Relaxed structures: Pm-3m TlBr(110) on R-3m Bi2Te3(0001)

4 cells of TlBr(110) on 5 of Bi2Te3(0001), with [001] along [10-10]; the film is strained by −1.8% and −3.7% in the plane and +2.2% along its normal. The learned potential PET-MAD placed the film on the substrate, for up to three pairs of terminations. DFT then relaxed up to 6 Å on each side of the interface, with the rest of the substrate held and the rest of the film rigid, and the same atoms of each slab alone.

The interface (30 Bi, 28 Br, 45 Te and 28 Tl atoms), relaxed in r2SCAN+rVV10:
131
Lattice="0 7.6092 0 -10.983 -3.8046 0 0 0 64" pbc="T T F"
Te -10.976 -3.8 7.476
Te -8.779 0.005 7.476
Te -4.386 0.005 7.476
Te -6.583 3.81 7.476
Te -2.189 3.81 7.476
Bi -8.78 -2.531 9.183
Bi -10.976 1.273 9.183
Bi -6.583 1.273 9.183
Bi -2.19 1.273 9.183
Bi -4.386 5.078 9.183
Te -10.979 -1.264 11.247
Te -6.586 -1.264 11.247
Te -8.783 2.54 11.247
Te -4.39 2.54 11.247
Te -2.193 6.345 11.247
Bi -8.786 0 13.284
Bi -4.393 0 13.284
Bi 0 0 13.284
Bi -6.59 3.805 13.284
Bi -2.197 3.805 13.284
Te -8.786 -2.536 15.003
Te -6.59 1.268 15.003
Te -2.197 1.268 15.003
Te -4.393 5.073 15.003
Te 0 5.073 15.003
Te -6.59 -1.268 18.015
Te -8.786 2.536 18.015
Te -4.393 2.536 18.015
Te 0 2.536 18.015
Te -2.197 6.341 18.015
Bi -8.786 0 19.734
Bi -4.393 0 19.734
Bi 0 0 19.734
Bi -6.59 3.805 19.734
Bi -2.197 3.805 19.734
Te -8.786 -2.536 21.773
Te -6.59 1.268 21.773
Te -2.197 1.268 21.773
Te -4.393 5.073 21.773
Te 0 5.073 21.773
Bi -6.59 -1.268 23.811
Bi -8.786 2.536 23.811
Bi -4.393 2.536 23.811
Bi 0 2.536 23.811
Bi -2.197 6.341 23.811
Te -8.786 0 25.53
Te -4.393 0 25.53
Te 0 0 25.53
Te -6.59 3.805 25.53
Te -2.197 3.805 25.53
Te -8.786 -2.536 28.542
Te -6.59 1.268 28.542
Te -2.197 1.268 28.542
Te -4.393 5.073 28.542
Te 0 5.073 28.542
Bi -6.59 -1.268 30.261
Bi -8.786 2.536 30.261
Bi -4.393 2.536 30.261
Bi 0 2.536 30.261
Bi -2.197 6.341 30.261
Te -8.782 -0.008 32.312
Te -4.397 -0.009 32.29
Te -10.98 3.796 32.29
Te -6.595 3.797 32.312
Te -2.197 3.804 32.312
Bi -2.199 1.274 34.331
Bi -8.792 -2.55 34.359
Bi -6.59 1.255 34.358
Bi -4.397 5.034 34.358
Bi -0.001 5.035 34.358
Te -2.198 6.325 36.035
Te -6.592 -1.291 36.062
Te -8.785 2.513 36.063
Te -4.378 2.519 36.071
Te -0.017 2.52 36.072
Tl -2.169 2.51 39.324
Br -10.424 -3.21 39.369
Br -10.418 0.623 39.381
Br -4.919 0.595 39.371
Br -4.924 4.427 39.384
Tl -7.717 -1.299 39.468
Tl -7.618 2.506 39.462
Tl -2.18 6.306 39.537
Tl -10.427 -1.304 42.183
Tl -4.926 -1.304 42.195
Br -7.666 0.6 42.193
Br -2.176 0.625 42.183
Tl -10.41 2.501 42.19
Tl -4.906 2.501 42.18
Br -7.668 4.403 42.193
Br -2.176 4.377 42.189
Br -10.413 -3.205 45.076
Tl -7.667 -1.303 45.076
Br -10.413 0.599 45.076
Br -4.921 0.599 45.076
Tl -7.667 2.502 45.076
Tl -2.175 2.502 45.076
Br -4.921 4.404 45.076
Tl -2.175 6.306 45.076
Tl -10.413 -1.303 47.932
Tl -4.921 -1.303 47.932
Br -7.667 0.599 47.932
Br -2.175 0.599 47.932
Tl -10.413 2.502 47.932
Tl -4.921 2.502 47.932
Br -7.667 4.404 47.932
Br -2.175 4.404 47.932
Br -10.413 -3.205 50.788
Tl -7.667 -1.303 50.788
Br -10.413 0.599 50.788
Br -4.921 0.599 50.788
Tl -7.667 2.502 50.788
Tl -2.175 2.502 50.788
Br -4.921 4.404 50.788
Tl -2.175 6.306 50.788
Tl -10.41 -1.3 53.708
Tl -4.918 -1.3 53.708
Br -7.665 0.608 53.716
Br -2.174 0.608 53.716
Tl -10.41 2.504 53.708
Tl -4.918 2.504 53.708
Br -7.665 4.412 53.716
Br -2.174 4.412 53.716
Br -10.417 -3.196 56.492
Tl -7.665 -1.302 56.476
Br -10.417 0.608 56.492
Br -4.926 0.608 56.492
Tl -7.665 2.502 56.476
Tl -2.174 2.502 56.476
Br -4.926 4.413 56.492
Tl -2.174 6.307 56.476

The strained slab of Pm-3m TlBr(110) alone (28 Br and 28 Tl atoms), relaxed in r2SCAN+rVV10:
56
Lattice="0 7.6092 0 -10.983 -3.8046 0 0 0 30.24" pbc="T T F"
Br -10.417 -3.218 6.562
Tl -7.668 -1.322 6.581
Br -10.416 0.591 6.563
Br -4.926 0.59 6.564
Tl -7.658 2.483 6.582
Tl -2.175 2.482 6.581
Br -4.926 4.393 6.564
Tl -2.169 6.287 6.581
Tl -10.409 -1.321 9.343
Tl -4.917 -1.321 9.341
Br -7.664 0.588 9.339
Br -2.173 0.588 9.339
Tl -10.406 2.484 9.343
Tl -4.917 2.484 9.346
Br -7.664 4.393 9.339
Br -2.173 4.392 9.339
Br -10.411 -3.225 12.262
Tl -7.666 -1.323 12.262
Br -10.411 0.58 12.262
Br -4.92 0.58 12.262
Tl -7.666 2.482 12.262
Tl -2.174 2.482 12.262
Br -4.92 4.384 12.262
Tl -2.174 6.287 12.262
Tl -10.411 -1.323 15.118
Tl -4.92 -1.322 15.118
Br -7.666 0.58 15.118
Br -2.174 0.58 15.118
Tl -10.411 2.482 15.118
Tl -4.92 2.482 15.118
Br -7.666 4.384 15.118
Br -2.174 4.384 15.118
Br -10.411 -3.225 17.974
Tl -7.666 -1.323 17.974
Br -10.411 0.58 17.974
Br -4.92 0.58 17.974
Tl -7.666 2.482 17.974
Tl -2.174 2.482 17.974
Br -4.92 4.384 17.974
Tl -2.174 6.287 17.974
Tl -10.409 -1.32 20.894
Tl -4.917 -1.32 20.894
Br -7.664 0.588 20.902
Br -2.172 0.588 20.902
Tl -10.409 2.484 20.894
Tl -4.917 2.485 20.894
Br -7.664 4.393 20.902
Br -2.172 4.393 20.902
Br -10.416 -3.216 23.678
Tl -7.664 -1.322 23.661
Br -10.416 0.589 23.678
Br -4.924 0.589 23.678
Tl -7.664 2.483 23.661
Tl -2.172 2.483 23.661
Br -4.924 4.393 23.678
Tl -2.172 6.287 23.661
